Relaxed structures: Sr3ScCrO6

In Sr3ScCrO6, one O atom in 24 was replaced by N, P or Cl. All runs used one cell of 44 atoms, in which the atoms and the lattice relaxed.

Sr3ScCrO6 (R-3c), spin-polarized, not the ground state, relaxed in r2SCAN:
{"group": "R-3c", "cell": {"a": 9.693, "c": 10.913}, "sites": [["Cr", "6b", 0, 0, 0], ["O", "36f", 0.0195, 0.1697, 0.3848], ["Sc", "6a", 0, 0, 0.25], ["Sr", "18e", 0, 0.3661, 0.25]]}

Sr3ScCrO6 (R-3c), spin-polarized, not the ground state, relaxed in PBEsol:
{"group": "R-3c", "cell": {"a": 9.61, "c": 10.841}, "sites": [["Cr", "6b", 0, 0, 0], ["O", "36f", 0.0191, 0.17, 0.3852], ["Sc", "6a", 0, 0, 0.25], ["Sr", "18e", 0, 0.366, 0.25]]}

N substituting for O in Sr3ScCrO6 (R-3c), 1 in 24, spin-polarized, not the ground state, relaxed in r2SCAN:
44
Lattice="4.8518 -2.7945 7.2759 -4.8489 -2.8007 7.2717 -0.0068 -5.6098 -7.2794" pbc="T T T"
Sc -0.005 -5.636 -4.568
O -0.922 -6.876 -3.078
O 1.536 -5.807 -3.047
N -0.62 -4.213 -2.983
Cr -0.06 -5.502 -1.89
O 0.645 -7.029 -0.556
O -1.537 -5.473 -0.587
O 0.906 -4.334 -0.574
Cr -4.848 -8.404 -0.012
Sr 1.768 -8.676 0.911
Sr -3.555 -5.61 0.906
Sc 0.014 -5.62 0.883
Sr 1.777 -2.53 0.907
O -3.295 -8.246 1.251
O 3.937 -7.144 1.25
O -0.632 -1.431 1.252
O 0.914 -6.871 2.382
O -1.549 -5.767 2.361
O 0.64 -4.183 2.37
Sr -1.309 -8.408 2.725
Sr 3.071 -5.323 2.728
Sr -1.773 -3.081 2.724
Cr 0.001 -5.601 3.625
Sr 1.737 -8.135 4.538
Sr -3.055 -5.851 4.551
Sr 1.294 -2.788 4.563
O -0.649 -7.026 4.886
O 1.544 -5.443 4.893
O -0.916 -4.336 4.886
O 0.628 -9.776 6.012
O -3.917 -4.05 6.015
O 3.306 -2.96 6.02
Sr -1.792 -8.683 6.363
Sc -0.002 -5.603 6.359
Sr 3.542 -5.566 6.388
Sr -1.758 -2.519 6.362
O -0.922 -6.864 7.831
O 1.547 -5.773 7.836
O -0.632 -4.177 7.832
Cr -0.002 -5.602 9.089
O 0.64 -7.024 10.343
O -1.553 -5.435 10.35
O 0.914 -4.338 10.347
Sc 0.002 -5.601 11.817

N substituting for O in Sr3ScCrO6 (R-3c), 1 in 24, spin-polarized, not the ground state, relaxed in PBEsol:
44
Lattice="4.8106 -2.7724 7.2251 -4.8098 -2.7784 7.2223 -0.0057 -5.56 -7.2272" pbc="T T T"
Sc -0.005 -5.584 -4.528
O -0.915 -6.823 -3.048
O 1.53 -5.756 -3.021
N -0.625 -4.172 -2.96
Cr -0.058 -5.453 -1.876
O 0.644 -6.975 -0.554
O -1.53 -5.425 -0.584
O 0.903 -4.292 -0.574
Cr -4.808 -8.332 -0.007
Sr 1.754 -8.602 0.907
Sr -3.525 -5.562 0.902
Sc 0.014 -5.572 0.876
Sr 1.761 -2.509 0.902
O -3.263 -8.176 1.239
O 3.906 -7.079 1.236
O -0.631 -1.42 1.24
O 0.905 -6.817 2.371
O -1.539 -5.716 2.351
O 0.637 -4.146 2.358
Sr -1.3 -8.337 2.708
Sr 3.048 -5.282 2.712
Sr -1.758 -3.052 2.705
Cr 0 -5.555 3.6
Sr 1.723 -8.065 4.508
Sr -3.033 -5.802 4.519
Sr 1.284 -2.766 4.532
O -0.649 -6.969 4.849
O -0.909 -4.296 4.848
O 1.531 -5.401 4.853
O 0.628 -9.693 5.977
O -3.886 -4.023 5.98
O 3.275 -2.933 5.983
Sr -1.775 -8.61 6.321
Sc -0.005 -5.557 6.317
Sr 3.51 -5.523 6.34
Sr -1.744 -2.5 6.318
O -0.913 -6.813 7.781
O 1.536 -5.72 7.787
O -0.634 -4.142 7.784
Cr -0.004 -5.557 9.027
O 0.641 -6.966 10.266
O -1.545 -5.395 10.276
O 0.902 -4.298 10.271
Sc 0.001 -5.556 11.737

P substituting for O in Sr3ScCrO6 (R-3c), 1 in 24, spin-polarized, not the ground state, relaxed in r2SCAN:
44
Lattice="4.8931 -2.8091 7.3299 -4.9255 -2.806 7.3528 0.0189 -5.6669 -7.3614" pbc="T T T"
Sc 0.074 -5.788 -4.672
O -0.878 -6.957 -3.109
O 1.599 -5.939 -3.107
P -0.651 -3.958 -3.12
Cr 0.043 -5.684 -1.828
O 0.636 -7.148 -0.562
O -1.545 -5.549 -0.538
O 1.022 -4.493 -0.499
Sr 1.79 -8.707 0.945
Sc -0.035 -5.672 0.904
Sr 1.783 -2.529 0.867
Sr -3.609 -5.673 0.987
O 3.979 -7.237 1.129
O -3.332 -8.326 1.243
O -0.63 -1.453 1.256
O 0.89 -6.897 2.399
O -1.576 -5.811 2.426
Sr 2.912 -5.223 2.433
O 0.579 -4.19 2.394
Sr -1.338 -8.482 2.74
Sr -1.796 -3.085 2.778
Cr -0.01 -5.637 3.673
Sr 1.683 -8.22 4.604
Sr -2.959 -5.824 4.646
Sr 1.325 -2.85 4.604
O -0.655 -7.066 4.928
O -0.931 -4.36 4.942
O 1.497 -5.467 4.96
O 0.626 -9.884 6.031
O 3.352 -2.998 6.047
O -3.953 -4.076 6.095
Sr -1.78 -8.772 6.367
Sc -0.009 -5.617 6.433
Sr -1.798 -2.528 6.429
Sr 3.493 -5.524 6.568
O -0.89 -6.9 7.867
O 1.53 -5.729 7.931
O -0.693 -4.206 7.91
Cr -0.008 -5.609 9.172
O 0.747 -6.974 10.406
O -1.591 -5.523 10.415
O 0.839 -4.319 10.447
Sc -0.028 -5.689 11.903
Cr -0.024 -5.608 14.647

P substituting for O in Sr3ScCrO6 (R-3c), 1 in 24, spin-polarized, not the ground state, relaxed in PBEsol:
44
Lattice="4.8625 -2.8049 7.2735 -4.8772 -2.7888 7.2894 0.0213 -5.6174 -7.2906" pbc="T T T"
Sc 0.091 -5.754 -4.604
O -0.838 -6.938 -3.059
O 1.606 -5.918 -3.059
P -0.646 -3.954 -3.118
Cr 0.056 -5.65 -1.815
O 0.653 -7.097 -0.537
O -1.528 -5.514 -0.538
O 1.016 -4.449 -0.507
Sc -0.026 -5.629 0.897
Sr 1.769 -2.52 0.867
Sr 1.795 -8.645 0.959
Sr -3.579 -5.637 0.998
O 3.966 -7.191 1.112
O -3.289 -8.271 1.225
O -0.631 -1.443 1.232
O 0.88 -6.849 2.394
O -1.559 -5.763 2.416
Sr 2.896 -5.203 2.445
O 0.582 -4.159 2.382
Sr -1.313 -8.418 2.726
Sr -1.768 -3.062 2.75
Cr -0.007 -5.595 3.648
Sr 1.688 -8.152 4.58
Sr -2.946 -5.786 4.607
Sr 1.323 -2.842 4.575
O -0.645 -7.017 4.891
O 1.488 -5.425 4.914
O -0.916 -4.327 4.901
O 0.644 -9.826 6.003
O 3.334 -2.986 6.012
O -3.924 -4.049 6.053
Sr -1.751 -8.708 6.324
Sc -0.005 -5.582 6.384
Sr -1.773 -2.515 6.376
Sr 3.474 -5.51 6.492
O -0.866 -6.864 7.82
O 1.53 -5.687 7.87
O -0.687 -4.186 7.859
Cr 0.006 -5.577 9.102
O 0.771 -6.912 10.311
O -1.563 -5.498 10.33
O 0.838 -4.284 10.357
Sc -0.01 -5.651 11.808
Cr -0.009 -5.587 14.535

Cl substituting for O in Sr3ScCrO6 (R-3c), 1 in 24, spin-polarized, not the ground state, relaxed in r2SCAN:
44
Lattice="4.889 -2.8108 7.2925 -4.9088 -2.7989 7.3102 0.0202 -5.6573 -7.3196" pbc="T T T"
Sc 0.077 -5.78 -4.659
O -0.95 -6.904 -3.101
O 1.602 -5.865 -3.097
Cl -0.641 -3.953 -3.107
Cr 0.056 -5.738 -1.785
O 0.637 -7.158 -0.578
O -1.56 -5.491 -0.566
O 1.008 -4.449 -0.544
Sr 1.783 -8.701 0.935
Sc -0.026 -5.649 0.871
Sr 1.788 -2.532 0.854
Sr -3.574 -5.649 0.95
O -3.294 -8.326 1.217
O 3.987 -7.229 1.237
O -0.608 -1.488 1.249
O 0.93 -6.888 2.384
O -1.566 -5.803 2.41
O 0.606 -4.18 2.377
Sr 2.924 -5.198 2.462
Sr -1.33 -8.465 2.718
Sr -1.798 -3.077 2.768
Cr 0.012 -5.628 3.632
Sr 1.691 -8.224 4.577
Sr -2.93 -5.826 4.607
Sr 1.327 -2.839 4.573
O -0.627 -7.057 4.904
O 1.557 -5.455 4.92
O -0.912 -4.353 4.914
O 0.623 -9.85 6.024
O -3.967 -4.084 6.041
O 3.325 -2.995 6.042
Sr -1.764 -8.749 6.34
Sc 0.017 -5.612 6.387
Sr -1.798 -2.534 6.393
Sr 3.502 -5.534 6.533
Cr -4.901 -2.803 7.309
O -0.899 -6.893 7.826
O 1.549 -5.752 7.895
O -0.662 -4.202 7.861
Cr -0.007 -5.612 9.13
O 0.673 -7.025 10.373
O -1.592 -5.497 10.361
O 0.861 -4.336 10.395
Sc -0.027 -5.659 11.868

Cl substituting for O in Sr3ScCrO6 (R-3c), 1 in 24, spin-polarized, not the ground state, relaxed in PBEsol:
44
Lattice="4.8493 -2.7882 7.2427 -4.8635 -2.7732 7.258 0.0201 -5.6091 -7.2686" pbc="T T T"
Sc 0.076 -5.728 -4.648
O -0.925 -6.847 -3.079
O 1.583 -5.802 -3.072
Cl -0.639 -3.933 -3.082
Cr 0.059 -5.691 -1.769
O 0.642 -7.087 -0.578
O -1.543 -5.458 -0.568
O 0.991 -4.406 -0.547
Sr 1.776 -2.514 0.846
Sr 1.769 -8.629 0.925
Sr -3.542 -5.597 0.939
Sc -0.024 -5.597 0.883
O -3.256 -8.257 1.205
O 3.959 -7.164 1.234
O -0.609 -1.48 1.237
O 0.922 -6.835 2.368
O -1.555 -5.748 2.395
O 0.607 -4.141 2.36
Sr 2.909 -5.152 2.46
Sr -1.314 -8.395 2.702
Sr -1.784 -3.05 2.75
Cr 0.015 -5.579 3.612
Sr 1.679 -8.154 4.543
Sr 1.318 -2.813 4.537
Sr -2.907 -5.774 4.57
O -0.622 -7.001 4.866
O 1.556 -5.411 4.877
O -0.9 -4.308 4.875
O 0.626 -9.76 5.988
O -3.928 -4.053 6.002
O 3.29 -2.967 6.008
Sr -1.744 -8.669 6.299
Sc 0.021 -5.565 6.345
Sr -1.781 -2.515 6.349
Sr 3.474 -5.488 6.483
Cr -4.856 -2.779 7.249
O -0.896 -6.836 7.775
O 1.545 -5.71 7.845
O -0.65 -4.157 7.81
Cr -0.004 -5.565 9.067
O 0.662 -6.978 10.297
O -1.581 -5.439 10.286
O 0.867 -4.298 10.318
Sc -0.024 -5.607 11.786

Cl substituting for O in Sr3ScCrO6 (R-3c), 1 in 24, spin-polarized, not the ground state, relaxed in HSE06:
44
Lattice="4.8892 -2.8091 7.2848 -4.9108 -2.7981 7.3035 0.0204 -5.6563 -7.3129" pbc="T T T"
Sc 0.084 -5.806 -4.601
O -0.976 -6.898 -3.141
O 1.609 -5.88 -3.138
Cl -0.632 -3.925 -3.115
Cr 0.043 -5.711 -1.782
O 0.624 -7.183 -0.554
O -1.586 -5.462 -0.546
O 1.04 -4.441 -0.524
Sc -0.022 -5.658 0.811
Sr 1.785 -8.689 0.949
Sr 1.782 -2.531 0.861
Sr -3.572 -5.656 0.964
O -3.315 -8.33 1.222
O 3.998 -7.25 1.25
O -0.587 -1.477 1.253
O 0.935 -6.877 2.385
O -1.558 -5.815 2.407
Sr 2.902 -5.203 2.44
O 0.599 -4.182 2.377
Sr -1.328 -8.451 2.699
Sr -1.788 -3.089 2.75
Cr 0.01 -5.626 3.62
Sr 1.69 -8.22 4.58
Sr -2.925 -5.816 4.609
Sr 1.328 -2.835 4.587
O -0.629 -7.05 4.903
O 1.544 -5.451 4.924
O -0.915 -4.356 4.91
O 0.618 -9.858 6.015
O -3.977 -4.071 6.036
O 3.34 -2.989 6.036
Sr -1.773 -8.741 6.321
Sc 0.014 -5.612 6.38
Sr -1.789 -2.531 6.379
Sr 3.492 -5.531 6.526
Cr -4.901 -2.799 7.297
O -0.872 -6.905 7.822
O 1.544 -5.719 7.885
O -0.688 -4.222 7.851
Cr -0.008 -5.611 9.116
O 0.705 -6.999 10.37
O -1.585 -5.528 10.36
O 0.829 -4.323 10.391
Sc -0.026 -5.658 11.838
